Relaxed structures: Hf5In3

In Hf5In3, one Hf atom in 20 (8-fold site) was replaced by Zr, Ta or W. All runs used one cell of 32 atoms, in which the atoms and the lattice relaxed.

Hf5In3 (P63/mcm), relaxed in r2SCAN:
{"group": "P6_3/mcm", "cell": {"a": 8.406, "c": 5.778}, "sites": [["Hf", "4d", "1/3", "2/3", 0], ["Hf", "6g", 0, 0.2336, 0.25], ["In", "6g", 0, 0.3955, 0.75]]}

Hf5In3 (P63/mcm), relaxed in PBEsol:
{"group": "P6_3/mcm", "cell": {"a": 8.348, "c": 5.711}, "sites": [["Hf", "4d", "1/3", "2/3", 0], ["Hf", "6g", 0, 0.2322, 0.25], ["In", "6g", 0, 0.3962, 0.75]]}

Zr substituting for Hf (8-fold site) in Hf5In3 (P63/mcm), 1 in 20, relaxed in r2SCAN:
{"group": "P312", "cell": {"a": 8.411, "c": 11.565}, "sites": [["Hf", "1d", "1/3", "2/3", 0.5], ["Hf", "1e", "2/3", "1/3", 0], ["Hf", "1f", "2/3", "1/3", 0.5], ["Hf", "2h", "1/3", "2/3", 0.2488], ["Hf", "2i", "2/3", "1/3", 0.2506], ["Hf", "6l", 0.0002, 0.2333, 0.1252], ["Hf", "6l", 0.2335, 0.0001, 0.6249], ["In", "6l", 0.0003, 0.3957, 0.375], ["In", "6l", 0.3958, 0.0011, 0.8746], ["Zr", "1c", "1/3", "2/3", 0]]}

Zr substituting for Hf (8-fold site) in Hf5In3 (P63/mcm), 1 in 20, relaxed in PBEsol:
{"group": "P312", "cell": {"a": 8.354, "c": 11.42}, "sites": [["Hf", "1d", "1/3", "2/3", 0.5], ["Hf", "1e", "2/3", "1/3", 0], ["Hf", "1f", "2/3", "1/3", 0.5], ["Hf", "2h", "1/3", "2/3", 0.2486], ["Hf", "2i", "2/3", "1/3", 0.2506], ["Hf", "6l", 0.0002, 0.232, 0.1252], ["Hf", "6l", 0.2323, 0.0001, 0.625], ["In", "6l", 0.0003, 0.3963, 0.375], ["In", "6l", 0.3964, 0.001, 0.8748], ["Zr", "1c", "1/3", "2/3", 0]]}

Ta substituting for Hf (8-fold site) in Hf5In3 (P63/mcm), 1 in 20, relaxed in r2SCAN:
{"group": "P312", "cell": {"a": 8.393, "c": 11.502}, "sites": [["Hf", "1d", "1/3", "2/3", 0.5], ["Hf", "1e", "2/3", "1/3", 0], ["Hf", "1f", "2/3", "1/3", 0.5], ["Hf", "2h", "1/3", "2/3", 0.2435], ["Hf", "2i", "2/3", "1/3", 0.2488], ["Hf", "6l", 0.0003, 0.2344, 0.6259], ["Hf", "6l", 0.0004, 0.2348, 0.1235], ["In", "6l", 0.0008, 0.3963, 0.374], ["In", "6l", 0.0013, 0.3963, 0.8775], ["Ta", "1c", "1/3", "2/3", 0]]}

Ta substituting for Hf (8-fold site) in Hf5In3 (P63/mcm), 1 in 20, relaxed in PBEsol:
{"group": "P312", "cell": {"a": 8.334, "c": 11.38}, "sites": [["Hf", "1d", "1/3", "2/3", 0.5], ["Hf", "1e", "2/3", "1/3", 0], ["Hf", "1f", "2/3", "1/3", 0.5], ["Hf", "2h", "1/3", "2/3", 0.2442], ["Hf", "2i", "2/3", "1/3", 0.2487], ["Hf", "6l", 0.0002, 0.2336, 0.1237], ["Hf", "6l", 0.0003, 0.233, 0.6259], ["In", "6l", 0.0007, 0.397, 0.3741], ["In", "6l", 0.0015, 0.3971, 0.8775], ["Ta", "1c", "1/3", "2/3", 0]]}

W substituting for Hf (8-fold site) in Hf5In3 (P63/mcm), 1 in 20, relaxed in r2SCAN:
{"group": "P312", "cell": {"a": 8.378, "c": 11.474}, "sites": [["Hf", "1d", "1/3", "2/3", 0.5], ["Hf", "1e", "2/3", "1/3", 0], ["Hf", "1f", "2/3", "1/3", 0.5], ["Hf", "2h", "1/3", "2/3", 0.2404], ["Hf", "2i", "2/3", "1/3", 0.2477], ["Hf", "6l", 0, 0.2354, 0.1228], ["Hf", "6l", 0.0007, 0.2354, 0.6263], ["In", "6l", 0.0009, 0.3967, 0.3733], ["In", "6l", 0.0028, 0.3978, 0.8793], ["W", "1c", "1/3", "2/3", 0]]}

W substituting for Hf (8-fold site) in Hf5In3 (P63/mcm), 1 in 20, relaxed in PBEsol:
{"group": "P312", "cell": {"a": 8.32, "c": 11.355}, "sites": [["Hf", "1d", "1/3", "2/3", 0.5], ["Hf", "1e", "2/3", "1/3", 0], ["Hf", "1f", "2/3", "1/3", 0.5], ["Hf", "2h", "1/3", "2/3", 0.241], ["Hf", "2i", "2/3", "1/3", 0.2475], ["Hf", "6l", 0.0007, 0.234, 0.6264], ["Hf", "6l", 0.2342, 0.0001, 0.1231], ["In", "6l", 0.0008, 0.3974, 0.3735], ["In", "6l", 0.003, 0.3985, 0.8793], ["W", "1c", "1/3", "2/3", 0]]}
